Relaxed surfaces of BaRuO3 (P63/mmc)

Miller indices refer to the conventional cell with roughly a = 5.7 Å, c = 14.1 Å. A slab's termination, or an adsorbate's site, needn't be the most stable one. Unless it was free, the lattice is the bulk crystal's, which may come from another functional.

A (10-10) slab with CO added as an adsorbate (Ba12CO37Ru12, net moment 3.3 μB), relaxed in RPBE with the first 37 atoms held:
62
Lattice="5.8384 0 0 0 14.3855 0 0 0 25.9123" pbc="T T F"
O 2.919 10.867 6.749
Ba 0 11.245 6.776
Ru 0 7.395 7.22
O 1.576 8.314 7.18
O 4.262 8.314 7.18
O 1.53 13.178 7.665
O 4.309 13.178 7.665
O 0 5.795 8.149
Ru 2.919 9.432 8.163
Ru 2.919 12.084 8.312
Ba 2.919 1.046 8.414
O 0 1.219 8.531
Ba 2.919 5.758 8.517
O 1.54 10.665 9.005
O 4.299 10.665 9.005
O 1.385 3.571 9.298
O 4.453 3.571 9.298
O 2.919 8.279 9.896
Ru 0 2.321 10.001
Ru 0 4.87 10.003
Ba 0 13.211 10.049
O 2.919 13.156 10.131
Ba 0 8.652 10.183
O 1.481 6.071 10.752
O 4.358 6.071 10.752
O 1.493 1.183 10.923
O 4.345 1.183 10.923
O 0 3.691 11.629
Ru 2.919 7.187 11.601
Ba 2.919 10.767 11.624
Ba 2.919 3.574 11.788
O 0 10.884 11.783
Ru 2.919 14.379 11.811
O 1.493 8.376 12.489
O 4.345 8.376 12.489
O 1.481 13.264 12.66
O 4.358 13.264 12.66
Ba 5.837 1.359 13.343
O 2.915 5.967 13.299
O 2.913 1.184 13.394
Ba 0.002 5.996 13.379
Ru 0.001 9.527 13.408
Ru 0.002 12.119 13.443
O 1.36 10.791 14.125
O 4.482 10.793 14.128
O 1.546 3.47 14.416
O 4.28 3.47 14.392
O 0.001 8.419 14.873
Ba 2.922 8.221 15.011
Ba 2.921 12.962 15.03
Ru 2.922 4.87 15.105
O 0.015 13.183 15.096
Ru 2.923 2.179 15.185
O 1.549 5.97 15.773
O 4.305 5.968 15.759
O 4.177 0.842 15.899
O 1.702 0.842 15.962
Ru 0.007 0.393 16.603
O 2.935 3.57 16.617
Ba 0.007 4.085 16.725
C 5.812 1.324 18.159
O 5.782 1.972 19.157

A (10-10) slab with CO added as an adsorbate (Ba12CO37Ru12, net moment 3.5 μB), relaxed in RPBE with the first 37 atoms held:
62
Lattice="5.8384 0 0 0 14.3855 0 0 0 25.9123" pbc="T T F"
O 2.919 10.867 6.749
Ba 0 11.245 6.776
Ru 0 7.395 7.22
O 1.576 8.314 7.18
O 4.262 8.314 7.18
O 1.53 13.178 7.665
O 4.309 13.178 7.665
O 0 5.795 8.149
Ru 2.919 9.432 8.163
Ru 2.919 12.084 8.312
Ba 2.919 1.046 8.414
O 0 1.219 8.531
Ba 2.919 5.758 8.517
O 1.54 10.665 9.005
O 4.299 10.665 9.005
O 1.385 3.571 9.298
O 4.453 3.571 9.298
O 2.919 8.279 9.896
Ru 0 2.321 10.001
Ru 0 4.87 10.003
Ba 0 13.211 10.049
O 2.919 13.156 10.131
Ba 0 8.652 10.183
O 1.481 6.071 10.752
O 4.358 6.071 10.752
O 1.493 1.183 10.923
O 4.345 1.183 10.923
O 0 3.691 11.629
Ru 2.919 7.187 11.601
Ba 2.919 10.767 11.624
Ba 2.919 3.574 11.788
O 0 10.884 11.783
Ru 2.919 14.379 11.811
O 1.493 8.376 12.489
O 4.345 8.376 12.489
O 1.481 13.264 12.66
O 4.358 13.264 12.66
Ba 0.006 1.399 13.343
O 2.925 5.987 13.279
Ba 0.035 5.998 13.382
Ru 5.833 9.512 13.41
Ru 5.826 12.072 13.425
O 2.861 1.12 13.491
O 4.452 10.743 14.11
O 1.342 10.793 14.14
O 4.334 3.499 14.341
O 1.61 3.53 14.372
O 0.022 8.409 14.875
Ba 2.935 8.268 15.045
Ba 2.941 13.033 14.98
Ru 2.98 4.925 15.085
O 5.581 13.099 15.124
Ru 2.983 2.26 15.225
O 4.366 6.005 15.714
O 1.596 5.983 15.769
O 4.396 1.142 15.963
O 1.429 1.477 16.214
Ru 0.245 14.379 16.466
O 3.051 3.69 16.629
Ba 0.066 3.913 16.631
C 1.275 13.331 17.543
O 1.904 12.625 18.262

A (10-10) slab with CO added as an adsorbate (Ba12CO37Ru12, net moment 6.7 μB), relaxed in RPBE with the first 37 atoms held:
62
Lattice="5.8384 0 0 0 14.3855 0 0 0 25.9123" pbc="T T F"
O 2.919 10.867 6.749
Ba 0 11.245 6.776
Ru 0 7.395 7.22
O 1.576 8.314 7.18
O 4.262 8.314 7.18
O 1.53 13.178 7.665
O 4.309 13.178 7.665
O 0 5.795 8.149
Ru 2.919 9.432 8.163
Ru 2.919 12.084 8.312
Ba 2.919 1.046 8.414
O 0 1.219 8.531
Ba 2.919 5.758 8.517
O 1.54 10.665 9.005
O 4.299 10.665 9.005
O 1.385 3.571 9.298
O 4.453 3.571 9.298
O 2.919 8.279 9.896
Ru 0 2.321 10.001
Ru 0 4.87 10.003
Ba 0 13.211 10.049
O 2.919 13.156 10.131
Ba 0 8.652 10.183
O 1.481 6.071 10.752
O 4.358 6.071 10.752
O 1.493 1.183 10.923
O 4.345 1.183 10.923
O 0 3.691 11.629
Ru 2.919 7.187 11.601
Ba 2.919 10.767 11.624
Ba 2.919 3.574 11.788
O 0 10.884 11.783
Ru 2.919 14.379 11.811
O 1.493 8.376 12.489
O 4.345 8.376 12.489
O 1.481 13.264 12.66
O 4.358 13.264 12.66
Ba 5.834 1.457 13.214
Ba 5.79 5.923 13.208
O 2.86 6.021 13.293
Ru 0.096 9.562 13.324
Ru 0.019 12.081 13.437
O 2.913 1.143 13.494
O 1.45 10.805 14.124
O 4.529 10.749 14.162
O 1.407 3.557 14.427
O 4.159 3.683 14.438
Ba 2.911 12.995 14.91
O 0.099 8.052 14.989
Ba 3.256 8.54 14.958
Ru 2.812 4.975 15.093
Ru 2.82 2.313 15.258
O 5.826 13.017 15.271
O 1.047 6.18 15.797
O 4.019 6.112 15.925
C 0.792 7.488 15.98
Ru 5.793 0.257 16.155
O 1.542 1.161 16.25
O 4.258 1.264 16.231
O 2.778 3.74 16.666
Ba 5.588 4.008 16.7
O 1.229 8.127 16.957

A (10-10) slab with CH3 added as an adsorbate (Ba24CH3O72Ru24, net moment 13.2 μB), relaxed in RPBE with the first 64 atoms held:
124
Lattice="11.6767 0 0 0 14.3855 0 0 0 25.9123" pbc="T T F"
O 2.919 10.869 6.749
O 8.758 10.869 6.749
Ba 0 11.245 6.776
Ba 5.838 11.245 6.776
Ru 0 7.398 7.222
Ru 5.838 7.398 7.222
O 1.576 8.318 7.183
O 4.262 8.318 7.183
O 7.415 8.318 7.183
O 10.101 8.318 7.183
O 1.531 13.176 7.665
O 4.307 13.176 7.665
O 7.369 13.176 7.665
O 10.146 13.176 7.665
O 0 5.798 8.151
O 5.838 5.798 8.151
Ru 2.919 9.436 8.166
Ru 8.758 9.436 8.166
Ru 2.919 12.082 8.313
Ru 8.758 12.082 8.313
Ba 2.919 1.045 8.415
Ba 8.758 1.045 8.415
O 0 1.217 8.529
O 5.838 1.217 8.529
Ba 2.919 5.763 8.516
Ba 8.758 5.763 8.516
O 1.538 10.667 9.009
O 4.3 10.667 9.009
O 7.377 10.667 9.009
O 10.138 10.667 9.009
O 1.384 3.571 9.296
O 4.455 3.571 9.296
O 7.222 3.571 9.296
O 10.293 3.571 9.296
O 2.919 8.28 9.896
O 8.758 8.28 9.896
Ru 0 2.319 9.999
Ru 5.838 2.319 9.999
Ru 0 4.869 10.002
Ru 5.838 4.869 10.002
Ba 0 13.205 10.048
Ba 5.838 13.205 10.048
O 2.919 13.155 10.133
O 8.758 13.155 10.133
Ba 0 8.65 10.183
Ba 5.838 8.65 10.183
O 1.48 6.071 10.753
O 4.358 6.071 10.753
O 7.319 6.071 10.753
O 10.196 6.071 10.753
O 1.493 1.182 10.921
O 4.346 1.182 10.921
O 7.331 1.182 10.921
O 10.184 1.182 10.921
O 0 3.688 11.628
O 5.838 3.688 11.628
Ru 2.919 7.185 11.602
Ru 8.758 7.185 11.602
Ba 2.919 10.767 11.629
Ba 8.758 10.767 11.629
Ba 2.919 3.574 11.783
Ba 8.758 3.574 11.783
Ru 2.919 14.378 11.81
Ru 8.758 14.378 11.81
O 0.002 10.854 11.795
O 5.838 10.882 11.778
O 1.483 8.337 12.546
O 10.195 8.336 12.546
O 4.341 8.377 12.482
O 7.337 8.378 12.482
O 1.482 13.3 12.663
O 4.353 13.253 12.668
O 7.324 13.252 12.668
O 10.196 13.302 12.662
Ba 5.838 1.449 13.233
Ba 0 1.477 13.234
O 2.939 5.948 13.282
O 8.737 5.948 13.282
Ba 0 6.007 13.363
Ba 5.838 5.963 13.354
Ru 5.838 9.516 13.392
Ru 0 9.565 13.355
Ru 5.838 12.049 13.415
Ru 0 12.125 13.415
O 2.967 1.113 13.479
O 8.708 1.113 13.48
O 1.369 10.803 14.084
O 4.445 10.75 14.111
O 7.231 10.751 14.112
O 10.304 10.803 14.078
O 1.54 3.455 14.414
O 4.304 3.477 14.412
O 7.373 3.478 14.413
O 10.137 3.455 14.414
O 5.839 8.384 14.86
Ba 2.897 12.955 14.916
Ba 8.779 12.957 14.915
Ba 3.054 8.201 14.968
Ba 8.622 8.201 14.968
Ru 2.917 4.869 15.112
Ru 8.76 4.869 15.112
O 0 8.456 15.074
Ru 2.94 2.223 15.247
Ru 8.736 2.223 15.248
O -0.001 12.953 15.343
O 5.838 12.964 15.267
O 1.529 5.976 15.744
O 10.149 5.976 15.744
O 4.311 5.962 15.764
O 7.366 5.962 15.765
O 1.661 0.986 16.122
O 10.014 0.985 16.123
Ru 5.838 0.172 16.197
Ru -0.001 0.272 16.166
O 4.297 1.146 16.252
O 7.377 1.149 16.253
C 11.674 9.064 16.343
H 0.878 9.719 16.517
H 10.81 9.744 16.501
Ba 5.838 4.025 16.649
Ba 0.001 4.058 16.629
O 2.905 3.649 16.673
O 8.773 3.65 16.674
H 11.657 8.276 17.116
